Relaxed surfaces of Ba6Sc2Ti4O17 (P63/mmc)

Miller indices refer to the conventional cell with roughly a = 5.8 Å, c = 28.8 Å. A slab's termination, or an adsorbate's site, needn't be the most stable one. Unless it was free, the lattice is the bulk crystal's, which may come from another functional.

A (0001) slab (24 Ba, 68 O, 8 Sc and 16 Ti atoms), relaxed in r2SCAN with the first 86 atoms held:
116
Lattice="5.8271 0 0 0 10.0929 0 0 0 45.1009" pbc="T T F"
O 1.495 0.863 12.882
O 4.332 0.863 12.882
O 2.914 3.32 12.882
O 1.419 5.91 12.882
O 4.408 5.91 12.882
O 0 8.367 12.882
Ba 0 3.364 13.252
Ba 2.914 8.411 13.252
Ti 2.914 1.682 13.906
Ti 0 6.729 13.906
Ba 0 0 15.265
O 2.914 0.179 15.265
O 1.612 2.434 15.265
O 4.215 2.434 15.265
Ba 2.914 5.046 15.265
O 0 5.225 15.265
O 1.302 7.48 15.265
O 4.525 7.48 15.265
Ti 2.914 1.682 16.625
Ti 0 6.729 16.625
Ba 0 3.364 17.278
Ba 2.914 8.411 17.278
O 1.495 0.863 17.648
O 4.332 0.863 17.648
O 2.914 3.32 17.648
O 1.419 5.91 17.648
O 4.408 5.91 17.648
O 0 8.367 17.648
Sc 0 0 18.819
Sc 2.914 5.046 18.819
Ba 2.914 1.682 19.926
Ba 0 6.729 19.926
O 0 1.666 20.188
O 1.471 4.214 20.188
O 4.356 4.214 20.188
O 2.914 6.712 20.188
O 1.442 9.26 20.188
O 4.385 9.26 20.188
Ti 0 3.364 20.87
Ti 2.914 8.411 20.87
O 2.914 1.682 22.471
O 0 6.729 22.471
Ba 0 0 22.55
O 0 3.364 22.63
Ba 2.914 5.046 22.55
O 2.914 8.411 22.63
Ti 2.914 1.682 24.231
Ti 0 6.729 24.231
O 1.442 0.833 24.913
O 4.385 0.833 24.913
O 2.914 3.381 24.913
O 1.471 5.879 24.913
O 4.356 5.879 24.913
O 0 8.427 24.913
Ba 0 3.364 25.175
Ba 2.914 8.411 25.175
Sc 0 0 26.282
Sc 2.914 5.046 26.282
O 0 1.726 27.453
O 1.419 4.183 27.453
O 4.408 4.183 27.453
O 2.914 6.773 27.453
O 1.495 9.23 27.453
O 4.332 9.23 27.453
Ba 2.914 1.682 27.823
Ba 0 6.729 27.823
Ti 0 3.364 28.476
Ti 2.914 8.411 28.476
Ba 0 0 29.836
O 1.302 2.613 29.836
O 4.525 2.613 29.836
O 0 4.867 29.836
Ba 2.914 5.046 29.836
O 1.612 7.659 29.836
O 4.215 7.659 29.836
O 2.914 9.914 29.836
Ti 0 3.364 31.195
Ti 2.914 8.411 31.195
Ba 2.914 1.682 31.849
Ba 0 6.729 31.849
O 0 1.726 32.219
O 1.419 4.183 32.219
O 4.408 4.183 32.219
O 2.914 6.773 32.219
O 1.495 9.23 32.219
O 4.332 9.23 32.219
O 0 4.006 7.987
O 2.914 7.685 8.036
Ba 2.914 5.215 8.195
Ti 0 3.495 9.664
Ti 2.914 8.347 9.677
O 0 1.773 10.372
O 1.499 4.275 10.367
O 4.329 4.275 10.367
O 1.475 9.235 10.393
O 4.352 9.235 10.393
O 2.914 6.747 10.54
Ba 2.914 1.622 10.637
Ba 0 6.836 10.661
Sc 0 0.036 11.616
Sc 2.914 5.047 11.769
Sc 0 0 33.332
Sc 2.914 5.01 33.485
Ba 2.914 8.303 34.44
Ba 0 3.425 34.464
O 0 8.392 34.561
O 1.415 0.771 34.734
O 4.412 0.771 34.734
O 2.914 3.273 34.729
O 1.439 5.904 34.708
O 4.389 5.904 34.708
Ti 2.914 1.551 35.437
Ti 0 6.792 35.424
Ba 0 9.924 36.906
O 2.914 1.04 37.113
O 0 7.454 37.065
